Relaxed structures: P63/mmc GaS(0001) on F-43m BeS(110)

6 cells of GaS(0001) on 4 of BeS(110), with [11-20] along [1-10]; the film is strained by +4.7% and −3.9% in the plane and −0.1% along its normal. The learned potential PET-MAD placed the film on the substrate, for up to three pairs of terminations. DFT then relaxed up to 6 Å on each side of the interface, with the rest of the substrate held and the rest of the film rigid, and the same atoms of each slab alone.

The interface (44 Be, 36 Ga and 80 S atoms), relaxed in r2SCAN+rVV10:
160
Lattice="3.4399 0 0 0 19.4589 0 0 0 53.76" pbc="T T F"
S 1.717 3.59 6.549
S 1.717 8.455 6.549
S 1.717 13.319 6.549
S 1.717 18.184 6.549
Be 3.438 4.526 7.04
Be 3.438 9.39 7.04
Be 3.438 14.255 7.04
Be 3.438 19.12 7.04
Be 1.722 2.434 8.299
Be 1.722 7.299 8.299
Be 1.722 12.164 8.299
Be 1.722 17.029 8.299
S 0.002 1.22 8.357
S 0.002 6.085 8.357
S 0.002 10.949 8.357
S 0.002 15.814 8.357
S 1.72 3.641 10.055
Be 0.001 4.861 10.085
S 1.72 8.506 10.055
Be 0.001 9.726 10.085
S 1.72 13.371 10.055
Be 0.001 14.591 10.085
S 1.72 18.235 10.055
Be 0.001 19.455 10.085
S 0 1.216 11.778
Be 1.72 2.432 11.778
S 0 6.081 11.778
Be 1.72 7.297 11.778
S 0 10.946 11.778
Be 1.72 12.162 11.778
S 0 15.81 11.778
Be 1.72 17.026 11.778
Be 0 0 13.498
S 1.72 3.649 13.498
Be 0 4.865 13.498
S 1.72 8.513 13.498
Be 0 9.729 13.498
S 1.72 13.378 13.498
Be 0 14.594 13.498
S 1.72 18.243 13.498
S 0 1.216 15.218
Be 1.72 2.432 15.218
S 0 6.081 15.218
Be 1.72 7.297 15.218
S 0 10.946 15.218
Be 1.72 12.162 15.218
S 0 15.81 15.218
Be 1.72 17.026 15.218
Be 0 0 16.938
S 1.72 3.649 16.938
Be 0 4.865 16.938
S 1.72 8.513 16.938
Be 0 9.729 16.938
S 1.72 13.378 16.938
Be 0 14.594 16.938
S 1.72 18.243 16.938
S 0 1.216 18.658
Be 1.72 2.432 18.658
S 0 6.081 18.658
Be 1.72 7.297 18.658
S 0 10.946 18.658
Be 1.72 12.162 18.658
S 0 15.81 18.658
Be 1.72 17.026 18.658
S 1.714 3.642 20.374
Be 3.434 4.863 20.359
S 1.72 8.501 20.382
Be 0.003 9.722 20.359
S 1.724 13.371 20.377
Be 0.004 14.592 20.361
S 1.718 18.23 20.38
Be 3.435 19.45 20.357
S 3.422 1.221 22.08
Be 1.699 2.435 22.131
S 3.431 6.085 22.096
S 0.015 10.949 22.086
Be 1.737 12.165 22.139
S 0.005 15.816 22.097
Be 1.715 7.303 22.155
Be 1.721 17.035 22.155
Be 3.407 4.536 23.424
Be 0.01 9.422 23.439
Be 0.029 14.27 23.429
Be 3.425 19.159 23.438
S 1.684 3.582 23.873
S 1.731 8.469 23.895
S 1.752 13.317 23.881
S 1.704 18.207 23.891
S 0.727 0.647 27.161
S 2.471 3.899 27.222
S 0.719 7.117 27.181
S 2.449 10.376 27.166
S 0.706 13.627 27.215
S 2.458 16.845 27.186
Ga 2.45 1.769 28.243
Ga 2.441 8.256 28.236
Ga 0.726 11.5 28.245
Ga 0.736 17.986 28.237
Ga 0.746 5.025 28.28
Ga 2.431 14.75 28.276
Ga 2.448 1.772 30.685
Ga 0.731 5.022 30.702
Ga 2.447 8.261 30.681
Ga 0.73 11.502 30.686
Ga 2.446 14.75 30.7
Ga 0.73 17.991 30.682
S 0.729 0.646 31.753
S 2.449 3.889 31.753
S 0.729 7.132 31.753
S 2.449 10.375 31.753
S 0.729 13.618 31.753
S 2.449 16.862 31.753
S 2.449 1.797 34.909
S 0.729 5.04 34.909
S 2.449 8.283 34.909
S 0.729 11.527 34.909
S 2.449 14.77 34.909
S 0.729 18.013 34.909
Ga 0.73 0.669 35.978
Ga 2.45 3.913 35.978
Ga 0.73 7.156 35.978
Ga 2.45 10.399 35.978
Ga 0.73 13.642 35.978
Ga 2.45 16.885 35.978
Ga 0.731 0.673 38.418
Ga 2.451 3.916 38.418
Ga 0.731 7.159 38.418
Ga 2.451 10.402 38.418
Ga 0.731 13.645 38.418
Ga 2.451 16.889 38.418
S 2.452 1.801 39.483
S 0.732 5.044 39.483
S 2.452 8.287 39.483
S 0.732 11.53 39.483
S 2.452 14.774 39.483
S 0.732 18.017 39.483
S 0.73 0.647 42.641
S 2.45 3.89 42.641
S 0.73 7.133 42.641
S 2.45 10.376 42.641
S 0.73 13.619 42.641
S 2.45 16.862 42.641
Ga 2.451 1.775 43.706
Ga 0.731 5.019 43.706
Ga 2.451 8.262 43.706
Ga 0.731 11.505 43.706
Ga 2.451 14.748 43.706
Ga 0.731 17.991 43.706
Ga 2.449 1.775 46.148
Ga 0.729 5.018 46.148
Ga 2.449 8.261 46.148
Ga 0.729 11.505 46.148
Ga 2.449 14.748 46.148
Ga 0.729 17.991 46.148
S 0.728 0.649 47.22
S 2.448 3.892 47.22
S 0.728 7.135 47.22
S 2.448 10.378 47.22
S 0.728 13.621 47.22
S 2.448 16.865 47.22

The strained slab of P63/mmc GaS(0001) alone (36 Ga and 36 S atoms), relaxed in r2SCAN+rVV10:
72
Lattice="3.4399 0 0 0 19.4589 0 0 0 33.6" pbc="T T F"
S 0.726 0.647 6.778
S 2.446 3.891 6.778
S 0.726 7.135 6.777
S 2.446 10.378 6.777
S 0.726 13.62 6.776
S 2.446 16.862 6.777
Ga 2.447 1.774 7.849
Ga 0.727 5.018 7.849
Ga 2.447 8.261 7.849
Ga 0.727 11.504 7.849
Ga 2.447 14.746 7.849
Ga 0.727 17.989 7.849
Ga 2.448 1.776 10.292
Ga 0.728 5.019 10.292
Ga 2.449 8.262 10.292
Ga 0.728 11.505 10.291
Ga 2.448 14.748 10.291
Ga 0.728 17.991 10.291
S 0.728 0.647 11.356
S 2.448 3.891 11.356
S 0.728 7.134 11.356
S 2.448 10.377 11.356
S 0.728 13.62 11.356
S 2.448 16.863 11.356
S 2.449 1.799 14.512
S 0.728 5.042 14.512
S 2.449 8.285 14.512
S 0.728 11.528 14.512
S 2.449 14.771 14.512
S 0.728 18.015 14.512
Ga 0.729 0.671 15.581
Ga 2.449 3.914 15.581
Ga 0.729 7.157 15.581
Ga 2.449 10.401 15.581
Ga 0.729 13.644 15.581
Ga 2.449 16.887 15.581
Ga 0.73 0.675 18.021
Ga 2.45 3.918 18.021
Ga 0.73 7.161 18.021
Ga 2.45 10.404 18.021
Ga 0.73 13.647 18.021
Ga 2.45 16.89 18.021
S 2.451 1.803 19.087
S 0.731 5.046 19.087
S 2.451 8.289 19.087
S 0.731 11.532 19.087
S 2.451 14.775 19.087
S 0.731 18.018 19.087
S 0.729 0.648 22.245
S 2.449 3.892 22.245
S 0.729 7.135 22.245
S 2.449 10.378 22.245
S 0.729 13.621 22.245
S 2.449 16.864 22.245
Ga 2.45 1.777 23.309
Ga 0.73 5.02 23.309
Ga 2.45 8.263 23.309
Ga 0.73 11.507 23.309
Ga 2.45 14.75 23.309
Ga 0.73 17.993 23.309
Ga 2.448 1.777 25.752
Ga 0.728 5.02 25.752
Ga 2.448 8.263 25.752
Ga 0.728 11.506 25.752
Ga 2.448 14.749 25.752
Ga 0.728 17.992 25.752
S 0.727 0.651 26.824
S 2.447 3.894 26.824
S 0.727 7.137 26.824
S 2.447 10.38 26.824
S 0.727 13.623 26.824
S 2.447 16.866 26.824
